Relaxed surfaces of As4InSc3O16 (P-4m2)

Miller indices refer to the conventional cell with roughly a = 6.8 Å, c = 6.1 Å. A slab's termination, or an adsorbate's site, needn't be the most stable one. Unless it was free, the lattice is the bulk crystal's, which may come from another functional.

A (100) slab (8 As, 2 In, 32 O and 6 Sc atoms), relaxed in r2SCAN with the first 20 atoms held:
48
Lattice="6.1392 0 0 0 6.754 0 0 0 27.5611" pbc="T T F"
As 0 0 12.083
In 3.07 0 12.083
O 5.038 1.274 12.083
O 2.674 2.139 12.083
As 1.528 3.377 12.083
Sc 4.603 3.377 12.083
O 2.674 4.615 12.083
O 5.038 5.48 12.083
O 0.411 3.377 13.344
O 1.102 0 13.357
O 3.465 0 14.223
O 4.196 3.377 14.204
Sc 1.536 0 15.46
As 4.612 0 15.46
O 5.728 1.261 15.46
O 1.943 2.121 15.46
Sc 0 3.377 15.46
As 3.07 3.377 15.46
O 1.943 4.633 15.46
O 5.728 5.493 15.46
O 3.363 0 7.452
O 4.3 3.377 7.483
As 4.587 0 8.587
O 5.763 1.237 8.591
O 1.906 2.142 8.619
As 3.083 3.377 8.624
O 1.906 4.612 8.619
O 5.763 5.517 8.591
Sc 1.626 0 8.776
Sc 6.041 3.377 8.793
O 3.524 0 9.943
O 4.139 3.377 9.986
O 1.117 0 10.816
O 0.393 3.377 10.834
O 3.457 0 16.694
O 4.211 3.377 16.711
O 1.02 0 17.552
O 0.472 3.377 17.561
In 2.994 0 18.794
Sc 4.684 3.377 18.752
As 0.015 0 18.937
O 2.716 2.165 18.944
As 1.509 3.377 18.931
O 2.716 4.589 18.944
O 4.987 1.246 18.955
O 4.987 5.508 18.955
O 1.206 0 20.111
O 0.296 3.377 20.07

A (112) slab (16 As, 4 In, 64 O and 12 Sc atoms), relaxed in r2SCAN with the first 40 atoms held:
96
Lattice="9.5517 0 0 0 11.3545 0 0 0 25.51" pbc="T T F"
O 1.497 0.783 11
O 5.664 3.623 10.997
O 1.513 6.465 10.979
O 5.676 9.303 11.024
As 2.388 2.137 11.458
Sc 7.164 2.141 11.465
In 0 4.979 11.464
As 4.776 4.979 11.464
As 2.388 7.822 11.47
Sc 7.164 7.817 11.463
Sc 0 10.656 11.464
As 4.776 10.656 11.464
O 5.676 0.655 11.904
O 1.513 3.493 11.949
O 5.664 6.335 11.931
O 1.497 9.175 11.927
O 8.663 1.1 12.618
O 8.039 3.92 12.614
O 8.651 6.801 12.633
O 8.055 9.619 12.619
O 3.263 2.02 12.896
O 3.887 4.841 12.892
O 3.279 7.676 12.891
O 3.875 10.494 12.877
O 6.288 2.448 13.561
O 0.901 5.286 13.606
O 6.272 8.12 13.583
O 0.888 10.959 13.579
As 0 0.961 14.046
In 4.776 0.961 14.046
Sc 2.388 3.799 14.045
As 0 6.639 14.046
Sc 4.776 6.639 14.046
Sc 2.388 9.478 14.047
As 7.164 9.473 14.04
As 7.164 3.804 14.052
O 0.888 2.318 14.513
O 6.272 5.158 14.51
O 0.901 7.992 14.486
O 6.288 10.83 14.531
O 7.716 6.86 7.389
O 8.769 9.474 7.499
O 8.207 1.305 7.588
O 8.526 4.286 7.848
In 6.925 8.741 8.231
O 1.136 7.629 8.296
O 6.265 10.675 8.286
O 1.09 2.105 8.368
O 6.026 4.759 8.366
As 7.318 0.595 8.741
As 7.308 5.845 8.677
As 0.22 8.955 8.724
As 0.032 3.374 8.795
Sc 2.267 0.543 9.147
Sc 4.994 3.311 9.144
Sc 2.316 6.241 9.158
O 1.155 10.274 9.234
O 1.18 4.598 9.265
O 6.204 1.785 9.383
O 6.299 7.231 9.449
O 3.282 2.318 10.02
O 3.876 5.056 10.03
O 3.275 7.885 10.059
O 8.755 8.809 10.121
O 3.803 11.022 10.125
O 8.125 5.871 10.199
O 8.088 0.297 10.265
O 8.804 3.082 10.308
O 4.028 2.858 15.202
O 3.312 5.643 15.245
O 3.349 0.07 15.311
O 8.579 6.273 15.385
O 3.979 8.486 15.389
O 8.652 0.885 15.48
O 8.057 3.623 15.49
O 8.051 9.41 15.451
O 1.428 4.156 16.127
O 1.523 10.064 16.061
O 5.956 1.342 16.245
O 5.931 7.021 16.276
Sc 0.218 2.63 16.366
Sc 7.043 5.397 16.363
Sc 7.092 11.054 16.352
As 4.808 2.566 16.715
As 2.533 0.095 16.833
As 2.542 5.345 16.769
As 4.996 8.34 16.786
O 1.25 1.182 17.144
O 5.865 3.835 17.142
O 1.489 6.62 17.224
O 5.912 9.666 17.214
In 2.149 8.554 17.279
O 3.75 1.655 17.662
O 3.431 4.636 17.922
O 3.993 7.821 18.011
O 2.94 10.435 18.121

A (210) slab (16 As, 4 In, 64 O and 12 Sc atoms), relaxed in r2SCAN with the first 44 atoms held:
96
Lattice="6.1392 0 0 0 15.1025 0 0 0 29.2283" pbc="T T F"
O 4.196 0.948 11.996
O 0.411 8.498 11.992
O 5.728 3.403 12.173
O 5.038 10.943 12.179
O 1.943 2.634 12.558
O 2.674 10.169 12.566
O 3.465 5.084 12.717
O 1.102 12.652 12.749
Sc 0 1.51 13.12
As 3.07 1.51 13.12
As 1.528 9.061 13.12
Sc 4.603 9.061 13.12
O 1.102 5.471 13.491
O 3.465 13.039 13.523
O 1.943 0.386 13.682
O 2.674 7.954 13.673
O 5.038 7.18 14.061
O 5.728 14.72 14.066
O 4.196 2.072 14.244
O 0.411 9.625 14.247
As 0 6.041 14.63
In 3.07 6.041 14.63
Sc 1.536 13.592 14.63
As 4.612 13.592 14.63
O 0.411 2.457 15.013
O 4.196 10.01 15.017
O 5.038 4.902 15.2
O 5.728 12.465 15.194
O 2.674 4.128 15.587
O 1.943 11.696 15.579
O 3.465 14.146 15.737
O 1.102 6.611 15.769
As 1.528 3.02 16.14
Sc 4.603 3.02 16.14
Sc 0 10.572 16.14
As 3.07 10.572 16.14
O 3.465 6.998 16.544
O 1.102 14.533 16.511
O 2.674 1.913 16.694
O 1.943 9.448 16.702
O 5.038 1.139 17.081
O 5.728 8.679 17.087
O 0.411 3.584 17.268
O 4.196 11.134 17.264
O 1.308 2.651 7.422
O 4.852 3.908 7.848
As 0.016 3.004 8.471
In 3.082 2.937 8.652
O 4.385 7.173 9.002
O 0.349 14.454 9.013
O 5.159 1.753 9.095
O 2.741 0.992 9.435
O 1.762 8.466 9.415
O 1.015 3.671 9.7
As 3.076 7.573 10
As 1.543 15.014 10.02
Sc 4.745 0.002 10.189
Sc 0.001 7.501 10.23
O 3.48 3.926 10.508
O 1.212 11.471 10.487
O 2.767 13.944 10.539
O 2.029 6.337 10.613
O 5.018 13.117 10.967
O 5.724 5.663 11.078
O 4.129 8.218 11.213
O 0.514 0.522 11.254
Sc 1.533 4.53 11.581
As 4.605 4.519 11.619
As 0.053 12.027 11.555
In 3.029 12.103 11.653
As 0.002 0.006 17.644
Sc 1.593 7.529 17.573
In 3.07 0 17.688
As 4.559 7.615 17.717
O 4.101 4.018 17.994
O 0.483 11.411 18.035
O 5.043 13.958 18.211
O 5.737 6.525 18.287
O 1.87 5.727 18.674
O 3.37 8.16 18.748
O 2.604 13.256 18.711
O 1.086 0.623 18.78
Sc 4.588 12.107 19.043
Sc 5.995 4.545 19.06
As 3.061 4.64 19.214
As 1.522 12.017 19.277
O 3.507 0.923 19.603
O 1.874 3.541 19.787
O 2.831 11.105 19.841
O 5.625 2.79 20.14
O 4.25 5.18 20.237
O 0.208 12.397 20.275
Sc 1.519 1.658 20.54
As 4.58 1.58 20.804
O 5.896 0.688 21.38
O 3.267 1.987 21.792

A (110) slab (12 As, 3 In, 48 O and 9 Sc atoms), relaxed in r2SCAN with the first 36 atoms held:
72
Lattice="6.1392 0 0 0 9.5517 0 0 0 31.0165" pbc="T T F"
O 5.038 0.901 12.226
O 4.196 3.887 12.238
O 1.943 5.664 12.238
O 1.102 8.651 12.226
As 0 0 13.126
In 3.07 0 13.126
Sc 0 4.776 13.126
As 3.07 4.776 13.126
O 1.102 0.901 14.027
O 1.943 3.887 14.015
O 4.196 5.664 14.015
O 5.038 8.651 14.027
O 3.465 1.513 14.639
O 5.728 3.279 14.623
O 0.411 6.272 14.623
O 2.674 8.039 14.639
Sc 1.536 2.388 15.514
As 4.612 2.388 15.514
As 1.528 7.164 15.514
Sc 4.603 7.164 15.514
O 5.728 1.497 16.406
O 3.465 3.263 16.39
O 2.674 6.288 16.39
O 0.411 8.055 16.406
O 1.943 0.888 17.014
O 1.102 3.875 17.002
O 5.038 5.676 17.002
O 4.196 8.663 17.014
Sc 0 0 17.902
As 3.07 0 17.902
As 0 4.776 17.902
In 3.07 4.776 17.902
O 4.196 0.888 18.791
O 5.038 3.875 18.803
O 1.102 5.676 18.803
O 1.943 8.663 18.791
O 1.299 4.118 7.346
O 4.84 5.434 7.346
As 0 4.776 8.225
In 3.07 4.776 8.439
O 5.138 3.791 9.217
O 1.001 5.761 9.217
O 2.747 3.159 9.789
O 3.392 6.393 9.789
O 0.355 1.487 9.894
O 5.784 8.064 9.894
As 1.545 2.329 10.69
As 4.595 7.223 10.69
Sc 4.742 2.461 10.796
Sc 1.397 7.091 10.796
O 2.738 1.466 11.538
O 3.401 8.086 11.538
O 0.51 3.306 11.649
O 5.629 6.246 11.649
O 2.584 3.265 19.392
O 3.555 6.286 19.392
O 0.358 1.432 19.478
O 5.781 8.12 19.478
Sc 4.469 2.446 20.237
Sc 1.67 7.105 20.237
As 1.525 2.305 20.342
As 4.614 7.247 20.342
O 2.717 1.48 21.155
O 0.342 3.174 21.227
O 5.797 6.377 21.227
O 3.422 8.072 21.155
O 4.115 3.812 21.782
O 2.024 5.739 21.782
Sc 0 4.776 22.495
As 3.07 4.776 22.772
O 1.752 4.109 23.596
O 4.388 5.443 23.596
